Relaxed structures from a DFT study of SiMe3(NMe2) adsorbed on bare NiSi(010), in the setting Pnma, whose b is the shortest axis

They can include metastable forms and reference structures, such as a clean host or a free molecule. Learned potentials proposed many of the starting structures, and made any amorphous part.

A slab (C5H15NNi40Si41), relaxed in r2SCAN+rVV10 with the first 32 atoms held:
102
Lattice="10.1792 0 0 0 11.0949 0 0 0 28" pbc="T T F"
Si 4.181 0.468 5
Si 9.271 0.468 5
Si 1.636 2.305 5
Si 6.726 2.305 5
Ni 5.048 3.819 5
Ni 10.138 3.819 5
Ni 2.503 4.502 5
Ni 7.593 4.502 5
Si 4.181 6.016 5
Si 9.271 6.016 5
Si 1.636 7.853 5
Si 6.726 7.853 5
Ni 5.048 9.367 5
Ni 10.138 9.367 5
Ni 2.503 10.049 5
Ni 7.593 10.049 5
Ni 2.586 1.046 6.674
Ni 7.676 1.046 6.674
Ni 0.041 1.728 6.674
Ni 5.131 1.728 6.674
Si 3.453 3.242 6.674
Si 8.543 3.242 6.674
Si 0.908 5.079 6.674
Si 5.998 5.079 6.674
Ni 2.586 6.593 6.674
Ni 7.676 6.593 6.674
Ni 0.041 7.276 6.674
Ni 5.131 7.276 6.674
Si 3.453 8.79 6.674
Si 8.543 8.79 6.674
Si 0.908 10.627 6.674
Si 5.998 10.627 6.674
Si 4.185 5.846 8.193
Si 9.263 5.843 8.19
Si 1.63 8.031 8.195
Si 6.722 8.019 8.192
Ni 7.556 4.394 8.347
Ni 5.016 9.465 8.348
Si 4.17 0.567 8.417
Si 9.245 0.588 8.438
Si 1.617 2.212 8.412
Si 6.723 2.182 8.45
Ni 5.038 3.718 8.358
Ni 10.109 3.718 8.395
Ni 2.472 4.407 8.35
Ni 10.1 9.491 8.396
Ni 2.481 10.152 8.375
Ni 7.572 10.151 8.384
Ni 2.59 6.617 9.621
Ni 7.666 6.601 9.618
Ni 5.131 7.247 9.626
Ni 0.032 7.261 9.612
Si 5.97 5.139 9.919
Si 0.889 5.18 9.898
Si 3.436 8.709 9.898
Si 8.494 8.701 9.913
Ni 2.545 1.104 10.213
Ni 5.093 1.673 10.233
Si 3.537 3.345 10.158
Si 8.522 3.317 10.178
Si 0.902 10.599 10.203
Si 6.035 10.552 10.175
Ni 7.635 1.104 10.338
Ni 10.158 1.689 10.276
Si 1.607 2.821 11.519
Ni 2.473 4.972 11.513
Ni 7.543 4.958 11.543
Ni 5.01 8.921 11.502
Ni 10.083 8.94 11.485
Si 4.12 0.019 11.611
Ni 4.971 4.22 11.644
Ni 10.053 4.195 11.562
Si 4.271 6.441 11.603
Si 9.356 6.416 11.571
Si 6.8 7.423 11.577
Si 1.71 7.465 11.573
Ni 2.425 9.687 11.573
Ni 7.519 9.664 11.629
Si 6.64 2.762 11.689
Si 9.216 0.047 11.782
H 9.685 2.599 13.309
H 1.425 1.06 13.46
H 6.578 9.846 13.539
N 9.566 0.519 13.711
H 1.15 10.424 13.735
H 8.124 2.07 13.948
C 0.836 0.335 14.024
C 9.202 1.931 14.027
H 9.522 8.4 13.968
H 6.449 0.43 14.07
C 6.814 10.538 14.364
Si 8.594 10.528 14.875
H 9.541 2.186 15.032
C 9.36 8.843 14.954
H 1.011 0.49 15.091
H 6.21 10.196 15.212
H 8.674 8.185 15.496
H 0.132 8.849 15.491
C 8.714 0.22 16.567
H 8.135 1.14 16.651
H 9.736 0.424 16.893
H 8.293 10.598 17.278

A slab (C5H15NNi40Si41), relaxed in r2SCAN+rVV10 with the first 32 atoms held:
102
Lattice="10.1792 0 0 0 11.0949 0 0 0 28" pbc="T T F"
Si 4.181 0.468 5
Si 9.271 0.468 5
Si 1.636 2.305 5
Si 6.726 2.305 5
Ni 5.048 3.819 5
Ni 10.138 3.819 5
Ni 2.503 4.502 5
Ni 7.593 4.502 5
Si 4.181 6.016 5
Si 9.271 6.016 5
Si 1.636 7.853 5
Si 6.726 7.853 5
Ni 5.048 9.367 5
Ni 10.138 9.367 5
Ni 2.503 10.049 5
Ni 7.593 10.049 5
Ni 2.586 1.046 6.674
Ni 7.676 1.046 6.674
Ni 0.041 1.728 6.674
Ni 5.131 1.728 6.674
Si 3.453 3.242 6.674
Si 8.543 3.242 6.674
Si 0.908 5.079 6.674
Si 5.998 5.079 6.674
Ni 2.586 6.593 6.674
Ni 7.676 6.593 6.674
Ni 0.041 7.276 6.674
Ni 5.131 7.276 6.674
Si 3.453 8.79 6.674
Si 8.543 8.79 6.674
Si 0.908 10.627 6.674
Si 5.998 10.627 6.674
Si 4.175 0.29 8.195
Si 9.267 0.302 8.192
Si 1.629 2.479 8.19
Si 6.73 2.476 8.193
Ni 10.1 3.928 8.347
Ni 7.56 9.951 8.348
Ni 5.017 3.914 8.35
Ni 2.475 4.604 8.395
Ni 7.582 4.603 8.358
Si 4.162 6.11 8.412
Si 1.611 7.733 8.438
Si 6.715 7.754 8.418
Ni 5.026 9.264 8.376
Ni 10.117 9.266 8.384
Ni 2.466 9.925 8.396
Si 9.268 6.14 8.45
Ni 2.577 1.06 9.611
Ni 7.676 1.074 9.626
Ni 0.031 1.721 9.617
Ni 5.135 1.704 9.621
Si 3.435 3.141 9.897
Si 8.514 3.182 9.919
Si 0.861 10.716 9.912
Si 5.98 10.706 9.898
Si 0.888 5.005 10.178
Si 6.081 4.976 10.158
Ni 7.638 6.648 10.234
Ni 5.089 7.217 10.213
Si 3.447 8.818 10.203
Si 8.578 8.864 10.174
Ni 2.523 6.633 10.277
Ni 0 7.218 10.34
Ni 5.018 3.348 11.514
Ni 10.088 3.363 11.542
Si 4.152 5.499 11.52
Ni 2.449 10.478 11.486
Ni 7.555 10.495 11.503
Si 4.255 0.856 11.574
Si 9.345 0.898 11.575
Si 1.72 1.904 11.571
Si 6.817 1.88 11.604
Ni 2.418 4.125 11.562
Ni 7.516 4.101 11.644
Si 6.665 8.301 11.614
Ni 4.969 9.729 11.574
Ni 10.063 9.752 11.626
Si 9.185 5.559 11.689
Si 1.582 8.275 11.783
H 2.038 5.724 13.306
H 3.966 7.243 13.459
H 9.146 9.593 13.543
N 1.934 7.802 13.714
H 3.707 8.977 13.733
H 0.481 6.261 13.947
C 1.56 6.392 14.027
C 3.385 7.975 14.023
H 1.964 10.991 13.976
H 8.993 7.92 14.089
C 9.372 8.905 14.374
Si 0.974 8.893 14.883
H 1.897 6.131 15.03
C 1.763 10.567 14.963
H 3.56 7.819 15.091
H 8.773 9.264 15.219
H 1.074 0.152 15.474
H 2.697 10.55 15.528
C 1.088 8.095 16.571
H 0.487 7.189 16.651
H 2.106 7.863 16.889
H 0.688 8.817 17.289

A slab (C5H15NNi40Si41), relaxed in r2SCAN+rVV10 with the first 32 atoms held:
102
Lattice="10.1792 0 0 0 11.0949 0 0 0 28" pbc="T T F"
Si 4.181 0.468 5
Si 9.271 0.468 5
Si 1.636 2.305 5
Si 6.726 2.305 5
Ni 5.048 3.819 5
Ni 10.138 3.819 5
Ni 2.503 4.502 5
Ni 7.593 4.502 5
Si 4.181 6.016 5
Si 9.271 6.016 5
Si 1.636 7.853 5
Si 6.726 7.853 5
Ni 5.048 9.367 5
Ni 10.138 9.367 5
Ni 2.503 10.049 5
Ni 7.593 10.049 5
Ni 2.586 1.046 6.674
Ni 7.676 1.046 6.674
Ni 0.041 1.728 6.674
Ni 5.131 1.728 6.674
Si 3.453 3.242 6.674
Si 8.543 3.242 6.674
Si 0.908 5.079 6.674
Si 5.998 5.079 6.674
Ni 2.586 6.593 6.674
Ni 7.676 6.593 6.674
Ni 0.041 7.276 6.674
Ni 5.131 7.276 6.674
Si 3.453 8.79 6.674
Si 8.543 8.79 6.674
Si 0.908 10.627 6.674
Si 5.998 10.627 6.674
Si 4.179 5.848 8.203
Si 9.264 5.853 8.194
Si 1.636 8.023 8.195
Si 6.725 8.015 8.198
Ni 7.555 4.405 8.345
Ni 5.014 9.457 8.336
Ni 10.104 9.469 8.35
Si 4.163 0.566 8.424
Si 9.265 0.578 8.439
Si 1.62 2.185 8.444
Si 6.704 2.207 8.415
Ni 5.025 3.723 8.368
Ni 10.123 3.72 8.377
Ni 2.477 4.383 8.399
Ni 7.576 10.143 8.371
Ni 2.479 10.151 8.38
Ni 2.591 6.622 9.633
Ni 7.669 6.61 9.636
Ni 0.035 7.269 9.623
Ni 5.132 7.256 9.641
Si 0.878 5.184 9.889
Si 5.967 5.15 9.917
Si 3.445 8.72 9.911
Si 8.511 8.714 9.916
Si 8.569 3.301 10.143
Ni 7.624 1.086 10.222
Ni 5.09 1.668 10.235
Si 3.465 3.272 10.206
Si 0.924 10.547 10.17
Si 6.016 10.532 10.155
Ni 2.534 1.089 10.3
Ni 0.004 1.674 10.299
Ni 2.445 4.905 11.478
Ni 7.564 4.928 11.506
Ni 5.007 8.91 11.548
Ni 10.092 8.915 11.528
Si 6.695 2.747 11.611
Ni 4.976 4.174 11.611
Ni 10.05 4.213 11.559
Si 4.241 6.404 11.578
Si 9.342 6.442 11.589
Si 6.809 7.44 11.601
Si 1.736 7.481 11.585
Ni 2.436 9.695 11.586
Ni 7.495 9.667 11.609
Si 9.182 11.092 11.615
Si 4.163 0.004 11.651
Si 1.555 2.729 11.762
H 1.05 0.255 13.324
H 9.479 1.989 13.562
H 4.561 3.968 13.745
H 4.426 2.198 13.755
N 1.395 2.305 13.759
H 9.95 3.695 13.756
H 2.634 0.596 14.035
H 1.78 5.483 13.983
C 1.577 0.859 14.067
C 10.16 2.667 14.08
C 4.252 3.1 14.347
Si 2.492 3.281 14.899
C 1.899 5.036 14.973
H 1.169 0.634 15.055
H 9.991 2.595 15.159
H 4.921 3.06 15.212
H 0.954 5.134 15.512
H 2.652 5.625 15.506
C 2.316 2.507 16.592
H 2.783 1.523 16.657
H 1.286 2.424 16.941
H 2.839 3.161 17.296

A slab (C5H15NNi40Si41), relaxed in r2SCAN+rVV10 with the first 32 atoms held:
102
Lattice="10.1792 0 0 0 11.0949 0 0 0 28" pbc="T T F"
Si 4.181 0.468 5
Si 9.271 0.468 5
Si 1.636 2.305 5
Si 6.726 2.305 5
Ni 5.048 3.819 5
Ni 10.138 3.819 5
Ni 2.503 4.502 5
Ni 7.593 4.502 5
Si 4.181 6.016 5
Si 9.271 6.016 5
Si 1.636 7.853 5
Si 6.726 7.853 5
Ni 5.048 9.367 5
Ni 10.138 9.367 5
Ni 2.503 10.049 5
Ni 7.593 10.049 5
Ni 2.586 1.046 6.674
Ni 7.676 1.046 6.674
Ni 0.041 1.728 6.674
Ni 5.131 1.728 6.674
Si 3.453 3.242 6.674
Si 8.543 3.242 6.674
Si 0.908 5.079 6.674
Si 5.998 5.079 6.674
Ni 2.586 6.593 6.674
Ni 7.676 6.593 6.674
Ni 0.041 7.276 6.674
Ni 5.131 7.276 6.674
Si 3.453 8.79 6.674
Si 8.543 8.79 6.674
Si 0.908 10.627 6.674
Si 5.998 10.627 6.674
Si 4.184 5.843 8.18
Si 9.266 5.844 8.187
Si 1.635 8.032 8.192
Si 6.712 8.028 8.195
Ni 2.467 4.415 8.326
Si 4.163 0.571 8.404
Si 9.272 0.568 8.417
Si 1.617 2.228 8.389
Si 6.713 2.206 8.416
Ni 5.031 3.723 8.37
Ni 10.108 3.723 8.37
Ni 7.558 4.398 8.36
Ni 4.995 9.478 8.399
Ni 10.121 9.484 8.408
Ni 2.479 10.148 8.398
Ni 7.581 10.149 8.374
Ni 2.577 6.598 9.593
Ni 7.667 6.604 9.62
Ni 0.044 7.239 9.616
Ni 5.1 7.257 9.607
Si 0.89 5.136 9.911
Si 5.964 5.162 9.911
Si 8.512 8.685 9.898
Si 3.338 8.698 10.015
Ni 7.636 1.104 10.232
Ni 2.543 1.172 10.19
Ni 0.015 1.671 10.233
Ni 5.072 1.675 10.224
Si 8.587 3.317 10.187
Si 3.488 3.36 10.159
Si 6.057 10.561 10.183
Si 1.159 10.463 10.325
Si 4.002 10.993 11.417
Ni 7.546 4.941 11.52
Ni 2.474 4.975 11.54
Ni 5.04 8.908 11.471
Ni 10.111 8.895 11.488
Si 9.242 11.064 11.489
Si 1.589 2.798 11.617
Si 6.663 2.76 11.623
Ni 4.975 4.197 11.612
Ni 10.063 4.213 11.625
Si 4.295 6.422 11.575
Si 9.328 6.422 11.581
Si 1.661 7.295 11.562
Si 6.828 7.433 11.598
Ni 7.535 9.659 11.604
Ni 2.471 9.429 12.027
H 0.982 0.41 13.491
H 0.105 9.284 13.941
H 5.638 9.854 13.872
H 2.636 0.81 13.97
N 2.144 9.841 14.096
C 1.779 0.177 14.204
H 3.752 7.187 14.248
H 4.939 0.308 14.347
H 1.177 7.986 14.475
C 0.975 9.052 14.563
C 5.106 10.372 14.674
H 1.418 0.42 15.21
C 3.795 7.637 15.243
Si 3.554 9.479 15.187
H 5.767 10.414 15.546
H 0.726 9.294 15.604
H 4.782 7.413 15.657
H 3.051 7.144 15.872
C 3.128 10.097 16.907
H 3.104 0.092 16.962
H 2.182 9.715 17.293
H 3.913 9.758 17.588

A slab (C5H15NNi40Si41), relaxed in rev-vdW-DF2 with the first 32 atoms held:
102
Lattice="10.2708 0 0 0 11.1947 0 0 0 28.252" pbc="T T F"
Si 4.219 0.472 5.045
Si 9.354 0.472 5.045
Si 1.651 2.326 5.045
Si 6.787 2.326 5.045
Ni 5.093 3.853 5.045
Ni 10.229 3.853 5.045
Ni 2.526 4.543 5.045
Ni 7.661 4.543 5.045
Si 4.219 6.07 5.045
Si 9.354 6.07 5.045
Si 1.651 7.924 5.045
Si 6.787 7.924 5.045
Ni 5.093 9.451 5.045
Ni 10.229 9.451 5.045
Ni 2.526 10.139 5.045
Ni 7.661 10.139 5.045
Ni 2.609 1.055 6.734
Ni 7.745 1.055 6.734
Ni 0.041 1.744 6.734
Ni 5.177 1.744 6.734
Si 3.484 3.271 6.734
Si 8.62 3.271 6.734
Si 0.916 5.125 6.734
Si 6.052 5.125 6.734
Ni 2.609 6.652 6.734
Ni 7.745 6.652 6.734
Ni 0.041 7.341 6.734
Ni 5.177 7.341 6.734
Si 3.484 8.869 6.734
Si 8.62 8.869 6.734
Si 0.916 10.723 6.734
Si 6.052 10.723 6.734
Si 4.212 5.915 8.275
Si 9.337 5.911 8.274
Si 1.635 8.087 8.278
Si 6.771 8.075 8.275
Ni 5.08 3.761 8.428
Ni 2.494 4.45 8.418
Ni 7.625 4.434 8.419
Ni 5.06 9.548 8.416
Ni 2.501 10.234 8.442
Si 4.191 0.571 8.487
Si 9.314 0.592 8.511
Si 1.615 2.233 8.483
Si 6.768 2.204 8.519
Ni 10.197 3.759 8.462
Ni 10.194 9.573 8.463
Ni 7.638 10.234 8.456
Ni 2.612 6.683 9.736
Ni 7.733 6.663 9.729
Ni 0.035 7.318 9.728
Ni 5.175 7.307 9.74
Si 0.911 5.213 9.98
Si 6.033 5.178 10
Si 3.478 8.798 9.981
Si 8.588 8.781 9.985
Si 3.56 3.372 10.235
Si 6.077 10.654 10.248
Ni 2.567 1.112 10.287
Ni 5.134 1.692 10.309
Si 8.606 3.344 10.259
Si 0.917 10.695 10.28
Ni 7.7 1.111 10.415
Ni 10.248 1.702 10.36
Si 1.627 2.812 11.639
Ni 2.497 4.987 11.622
Ni 7.612 4.973 11.645
Ni 5.057 9.033 11.609
Ni 10.177 9.05 11.585
Si 4.156 0.054 11.732
Ni 5.02 4.231 11.73
Ni 10.155 4.208 11.655
Si 9.447 6.431 11.694
Si 4.318 6.461 11.727
Si 6.87 7.534 11.7
Si 1.732 7.569 11.699
Ni 2.456 9.796 11.666
Ni 7.589 9.776 11.69
Si 6.696 2.757 11.788
Si 9.29 0.064 11.881
H 9.778 2.628 13.431
H 1.406 1.08 13.568
H 6.591 10.093 13.681
N 9.632 0.543 13.848
H 1.128 10.537 13.868
H 8.185 2.109 14.033
H 9.477 8.499 14.042
C 9.268 1.962 14.145
C 0.815 0.358 14.151
H 6.488 0.54 14.355
C 6.847 10.715 14.561
C 9.378 8.934 15.049
Si 8.65 10.648 15.024
H 1.007 0.529 15.223
H 9.581 2.231 15.165
H 6.259 10.312 15.405
H 0.093 8.91 15.537
H 8.7 8.282 15.624
C 8.842 0.209 16.735
H 8.294 1.155 16.85
H 9.886 0.373 17.037
H 8.41 10.686 17.452

A slab (C5H15NNi40Si41), relaxed in vdW-DF2 with the first 32 atoms held:
102
Lattice="10.5823 0 0 0 11.5342 0 0 0 29.1088" pbc="T T F"
Si 4.347 0.486 5.198
Si 9.638 0.486 5.198
Si 1.701 2.396 5.198
Si 6.992 2.396 5.198
Ni 5.248 3.97 5.198
Ni 10.54 3.97 5.198
Ni 2.602 4.68 5.198
Ni 7.894 4.68 5.198
Si 4.347 6.254 5.198
Si 9.638 6.254 5.198
Si 1.701 8.164 5.198
Si 6.992 8.164 5.198
Ni 5.248 9.738 5.198
Ni 10.54 9.738 5.198
Ni 2.602 10.447 5.198
Ni 7.894 10.447 5.198
Ni 2.688 1.087 6.938
Ni 7.98 1.087 6.938
Ni 0.043 1.796 6.938
Ni 5.334 1.796 6.938
Si 3.59 3.37 6.938
Si 8.881 3.37 6.938
Si 0.944 5.28 6.938
Si 6.236 5.28 6.938
Ni 2.688 6.854 6.938
Ni 7.98 6.854 6.938
Ni 0.043 7.564 6.938
Ni 5.334 7.564 6.938
Si 3.59 9.138 6.938
Si 8.881 9.138 6.938
Si 0.944 11.048 6.938
Si 6.236 11.048 6.938
Si 4.316 0.473 8.648
Si 1.653 2.413 8.648
Si 4.313 6.223 8.634
Si 9.6 6.226 8.639
Si 1.666 8.196 8.637
Si 6.955 8.192 8.637
Si 9.597 0.487 8.673
Si 6.961 2.404 8.66
Ni 5.253 3.992 8.658
Ni 10.54 3.995 8.671
Ni 2.603 4.647 8.663
Ni 7.897 4.641 8.663
Ni 5.249 9.773 8.656
Ni 10.543 9.78 8.68
Ni 2.607 10.428 8.654
Ni 7.899 10.426 8.674
Ni 7.942 6.893 10.347
Ni 5.299 7.512 10.349
Ni 2.662 1.146 10.373
Ni 7.938 1.15 10.438
Ni 5.3 1.748 10.396
Si 3.633 3.347 10.398
Si 8.895 3.337 10.414
Si 0.964 5.342 10.381
Si 6.248 5.323 10.385
Ni 2.66 6.91 10.35
Ni 0.013 7.515 10.356
Si 3.61 9.092 10.379
Si 8.885 9.066 10.374
Si 0.99 11.091 10.403
Si 6.24 11.094 10.397
Ni 10.58 1.736 10.459
Ni 5.217 4.033 11.947
Ni 10.517 4.028 11.913
Ni 2.594 4.703 11.912
Ni 7.865 4.686 11.927
Ni 5.222 9.745 11.913
Ni 10.522 9.725 11.877
Ni 2.586 10.398 11.929
Ni 7.851 10.385 11.891
Si 1.705 2.58 11.992
Si 9.604 0.304 12.087
Si 4.321 0.357 12.08
Si 6.947 2.553 12.082
Si 4.345 6.185 12.079
Si 9.623 6.165 12.072
Si 6.964 8.238 12.072
Si 1.7 8.251 12.075
H 10.105 2.902 14.416
H 6.975 11.182 14.351
H 1.374 1.373 14.488
H 9.614 9.237 14.507
H 1.138 11.2 14.874
N 9.951 0.85 14.957
H 8.506 2.414 14.983
C 0.836 0.679 15.139
C 9.575 2.278 15.143
C 7.138 11.405 15.409
H 6.752 0.875 15.602
C 9.575 9.466 15.575
Si 8.947 11.214 15.903
H 8.899 8.742 16.041
H 10.573 9.3 15.991
H 6.528 10.701 15.984
H 9.834 2.643 16.148
H 1.15 0.888 16.174
C 9.126 0.067 17.752
H 8.75 1.064 18
H 10.166 0.009 18.084
H 8.553 10.88 18.343
